Relaxed structures: P4/mbm RbAlF4(001) on P63/mmc Li3P(0001)

3 cells of RbAlF4(001) on 5 of Li3P(0001), with [110] along [1-100]; the film is strained by +1.9% and −2.0% in the plane and +0.2% along its normal. The learned potential PET-MAD placed the film on the substrate, for up to three pairs of terminations. DFT then relaxed up to 6 Å on each side of the interface, with the rest of the substrate held and the rest of the film rigid, and the same atoms of each slab alone.

The interface (18 Al, 72 F, 90 Li, 30 P and 18 Rb atoms), relaxed in r2SCAN+rVV10:
228
Lattice="0 7.3111 0 -10.5526 -3.6555 0 0 0 53.76" pbc="T T F"
Li -8.441 -2.435 6.622
Li -10.551 1.22 6.622
Li -6.33 1.22 6.622
Li -2.109 1.22 6.622
Li -4.22 4.876 6.622
P -6.332 -1.218 7.757
P -8.443 2.437 7.757
P -4.222 2.437 7.757
P -0.001 2.437 7.757
P -2.111 6.093 7.757
Li -8.443 0 7.87
Li -4.221 0 7.87
Li 0 0 7.87
Li -6.332 3.655 7.87
Li -2.111 3.655 7.87
Li -8.444 -2.437 9.046
Li -6.333 1.218 9.046
Li -2.112 1.218 9.046
Li -4.223 4.874 9.046
Li -0.002 4.874 9.046
Li -6.334 -1.218 10.282
Li -8.444 2.437 10.282
Li -4.223 2.437 10.282
Li -0.002 2.437 10.282
Li -2.113 6.093 10.282
P -8.442 -2.437 11.52
Li -8.442 0 11.52
Li -4.221 0 11.52
Li 0 0 11.52
P -6.332 1.219 11.52
P -2.111 1.219 11.52
Li -6.332 3.656 11.52
Li -2.111 3.656 11.52
P -4.221 4.874 11.52
P 0 4.874 11.52
Li -6.332 -1.218 12.771
Li -8.442 2.437 12.771
Li -4.221 2.437 12.771
Li 0 2.437 12.771
Li -2.111 6.093 12.771
Li -8.442 -2.437 14.036
Li -6.332 1.219 14.036
Li -2.111 1.219 14.036
Li -4.221 4.874 14.036
Li 0 4.874 14.036
P -6.332 -1.218 15.287
Li -8.442 0 15.287
Li -4.221 0 15.287
Li 0 0 15.287
P -8.442 2.437 15.287
P -4.221 2.437 15.287
P 0 2.437 15.287
Li -6.332 3.656 15.287
Li -2.111 3.656 15.287
P -2.111 6.093 15.287
Li -8.442 -2.437 16.538
Li -6.332 1.219 16.538
Li -2.111 1.219 16.538
Li -4.221 4.874 16.538
Li 0 4.874 16.538
Li -6.332 -1.218 17.802
Li -8.442 2.437 17.802
Li -4.221 2.437 17.802
Li 0 2.437 17.802
Li -2.111 6.093 17.802
P -8.442 -2.437 19.054
Li -8.442 0 19.054
Li -4.221 0 19.054
Li 0 0 19.054
P -6.332 1.219 19.054
P -2.111 1.219 19.054
Li -6.332 3.656 19.054
Li -2.111 3.656 19.054
P -4.221 4.874 19.054
P 0 4.874 19.054
Li -6.332 -1.218 20.305
Li -8.442 2.437 20.305
Li -4.221 2.437 20.305
Li 0 2.437 20.305
Li -2.111 6.093 20.305
Li -8.442 -2.437 21.569
Li -6.332 1.219 21.569
Li -2.111 1.219 21.569
Li -4.221 4.874 21.569
Li 0 4.874 21.569
P -6.34 -1.216 22.81
Li -8.458 0.002 22.813
Li -4.225 -0.013 22.84
P -8.434 2.439 22.81
P -4.218 2.423 22.799
P -0.003 2.423 22.799
Li -10.549 3.642 22.84
Li -2.111 3.637 22.788
Li -6.316 3.657 22.813
P -2.111 6.079 22.873
Li -8.382 -2.428 24.076
Li -6.393 1.228 24.076
Li -2.111 1.18 24.084
Li -4.147 4.841 24.084
Li -0.076 4.841 24.084
Li -10.541 -1.318 25.255
Li -6.153 -1.18 25.28
Li -4.234 2.337 25.255
Li -8.623 2.474 25.28
Li -2.111 6.154 25.616
Li -8.395 -0.067 26.423
Li -6.381 3.589 26.421
Li -2.112 3.744 26.393
P -8.5 -2.507 26.64
P -6.277 1.149 26.639
P -10.474 1.178 26.591
P -4.303 4.833 26.592
P -2.112 1.331 26.672
Li -4.123 -0.055 26.799
Li -0.101 7.256 26.799
Li -4.158 2.561 27.555
Li -0.067 2.562 27.554
Li -6.394 -1.39 27.668
Li -8.383 2.268 27.668
Rb -2.115 5.043 29.584
Rb -9.157 -2.45 30.016
Rb -5.63 1.206 30.016
F -7.374 -0.633 30.758
Li -2.117 1.259 30.795
F -7.413 3.022 30.759
F -3.498 -0.244 31.031
F -0.737 -0.241 31.034
F -3.505 2.726 31.007
F -0.73 2.723 31.011
F -9.189 -0.323 32.433
F -5.6 3.335 32.435
F -7.698 -2.446 32.543
F -5.59 -0.895 32.456
Al -7.391 -0.618 32.51
F -7.095 1.211 32.54
F -9.198 2.764 32.453
Al -7.397 3.038 32.511
F -3.524 4.89 32.505
F -0.71 4.89 32.498
Al -3.859 -0.595 32.732
Al -3.862 3.063 32.715
Al -0.374 3.064 32.717
Al -0.377 6.715 32.734
F -4.206 1.234 32.95
F -0.027 1.233 32.94
F -2.119 -0.268 33.098
F -2.118 2.723 33.065
F -7.402 -0.616 34.276
F -7.388 3.04 34.276
F -4.045 -0.772 34.468
F -4.043 3.237 34.453
F -0.19 3.238 34.455
F -0.187 6.539 34.47
Rb -9.152 -2.432 35.799
Rb -9.152 1.223 35.799
Rb -5.634 1.224 35.799
Rb -2.117 1.223 35.799
Rb -5.634 4.879 35.799
Rb -2.117 4.879 35.799
F -7.391 -0.604 37.157
F -3.874 -0.603 37.157
F -7.392 3.053 37.157
F -3.873 3.052 37.157
F -0.357 3.053 37.157
F -0.356 6.707 37.157
F -10.551 -2.433 38.922
F -7.75 -2.429 38.92
F -5.631 -0.981 38.922
Al -7.391 -0.603 38.92
Al -3.873 -0.603 38.92
F -9.151 -0.225 38.92
F -2.116 -0.225 38.92
F -7.034 1.222 38.922
F -4.233 1.227 38.92
F -9.148 2.675 38.922
F -2.113 2.675 38.922
Al -7.391 3.052 38.92
Al -3.874 3.052 38.92
Al -0.356 3.052 38.92
F -5.634 3.431 38.92
F -3.516 4.878 38.922
F -0.715 4.882 38.92
Al -0.356 6.708 38.92
F -7.392 -0.603 40.683
F -3.874 -0.603 40.683
F -7.392 3.052 40.683
F -3.875 3.052 40.683
F -0.356 3.052 40.683
F -0.357 6.708 40.683
Rb -9.152 -2.432 42.042
Rb -9.152 1.223 42.043
Rb -5.634 1.224 42.042
Rb -2.117 1.223 42.043
Rb -5.634 4.879 42.043
Rb -2.117 4.879 42.042
F -7.393 -0.6 43.43
F -3.879 -0.606 43.43
F -7.396 3.05 43.43
F -0.361 3.05 43.43
F -3.876 3.055 43.43
F -0.358 6.711 43.43
F -7.731 -2.43 45.181
F -5.636 -0.982 45.197
Al -7.396 -0.603 45.191
Al -3.877 -0.602 45.191
F -9.154 -0.224 45.195
F -2.119 -0.224 45.195
F -7.062 1.225 45.19
F -4.213 1.226 45.181
F -0.026 1.225 45.19
F -9.154 2.674 45.197
F -2.119 2.674 45.197
Al -7.395 3.054 45.191
Al -3.878 3.053 45.191
Al -0.36 3.054 45.191
F -5.636 3.431 45.195
F -3.544 4.88 45.19
F -0.695 4.881 45.181
Al -0.36 6.709 45.191
F -7.399 -0.606 46.96
F -3.879 -0.598 46.961
F -3.882 3.049 46.96
F -7.397 3.057 46.961
F -0.362 3.057 46.961
F -0.364 6.705 46.96
Rb -9.153 1.227 47.755
Rb -2.118 1.227 47.755
Rb -5.635 4.883 47.755

The strained slab of P4/mbm RbAlF4(001) alone (18 Al, 72 F and 18 Rb atoms), relaxed in r2SCAN+rVV10:
108
Lattice="0 7.3111 0 -10.5526 -3.6555 0 0 0 30.72" pbc="T T F"
Rb -9.165 -2.524 6.532
Rb -5.644 1.131 6.531
Rb -2.129 4.787 6.53
F -7.269 -0.82 7.341
F -4.019 -0.819 7.345
F -7.538 2.836 7.34
F -3.75 2.835 7.345
F -0.508 2.834 7.344
F -0.239 6.492 7.343
F -9.164 -0.462 8.949
F -2.129 -0.46 8.958
F -5.646 3.194 8.953
F -7.758 -2.624 9.103
Al -7.4 -0.794 9.098
Al -3.893 -0.795 9.102
F -7.053 1.032 9.102
F -4.239 1.031 9.106
F -0.018 1.032 9.105
Al -7.41 2.861 9.098
Al -3.882 2.861 9.102
Al -0.376 2.861 9.101
F -3.535 4.687 9.106
F -0.722 4.687 9.104
Al -0.365 6.517 9.101
F -5.647 -1.155 9.269
F -9.164 2.5 9.265
F -2.129 2.5 9.275
F -7.517 -0.766 10.857
F -3.78 -0.767 10.861
F -7.296 2.889 10.857
F -4 2.889 10.86
F -0.257 2.89 10.859
F -0.477 6.543 10.86
Rb -9.164 -2.596 12.236
Rb -9.164 1.06 12.236
Rb -5.646 1.06 12.236
Rb -2.128 1.06 12.236
Rb -5.646 4.715 12.236
Rb -2.128 4.715 12.236
F -7.403 -0.767 13.595
F -3.886 -0.767 13.594
F -7.404 2.889 13.594
F -3.885 2.888 13.595
F -0.368 2.889 13.594
F -0.367 6.544 13.595
F -7.762 -2.593 15.358
F -5.643 -1.144 15.359
Al -7.403 -0.767 15.357
Al -3.885 -0.767 15.357
F -9.163 -0.389 15.357
F -2.128 -0.389 15.357
F -7.045 1.059 15.359
F -4.245 1.063 15.358
F -0.01 1.059 15.359
F -9.16 2.511 15.359
F -2.125 2.511 15.359
Al -7.403 2.889 15.357
Al -3.886 2.889 15.357
Al -0.368 2.889 15.357
F -5.646 3.267 15.357
F -3.528 4.714 15.359
F -0.727 4.718 15.358
Al -0.368 6.544 15.357
F -7.404 -0.767 17.12
F -3.886 -0.767 17.12
F -7.403 2.889 17.12
F -3.886 2.888 17.12
F -0.368 2.889 17.12
F -0.369 6.544 17.12
Rb -9.164 -2.596 18.48
Rb -9.164 1.06 18.48
Rb -5.646 1.06 18.48
Rb -2.128 1.06 18.48
Rb -5.646 4.715 18.48
Rb -2.128 4.715 18.48
F -7.405 -0.764 19.867
F -3.891 -0.769 19.867
F -7.408 2.886 19.867
F -3.888 2.892 19.867
F -0.373 2.886 19.867
F -0.37 6.547 19.867
F -7.742 -2.594 21.618
F -5.648 -1.145 21.634
Al -7.407 -0.766 21.628
Al -3.889 -0.766 21.628
F -9.166 -0.388 21.632
F -2.131 -0.388 21.632
F -7.073 1.061 21.627
F -4.225 1.062 21.618
F -0.038 1.061 21.627
F -9.166 2.51 21.634
F -2.131 2.51 21.634
Al -7.407 2.89 21.628
Al -3.89 2.889 21.628
Al -0.372 2.89 21.628
F -5.648 3.268 21.632
F -3.556 4.717 21.627
F -0.707 4.717 21.618
Al -0.372 6.545 21.628
F -7.411 -0.77 23.397
F -3.891 -0.762 23.398
F -7.409 2.894 23.398
F -3.894 2.885 23.397
F -0.373 2.894 23.398
F -0.376 6.541 23.397
Rb -9.165 1.064 24.192
Rb -2.13 1.064 24.192
Rb -5.647 4.719 24.192
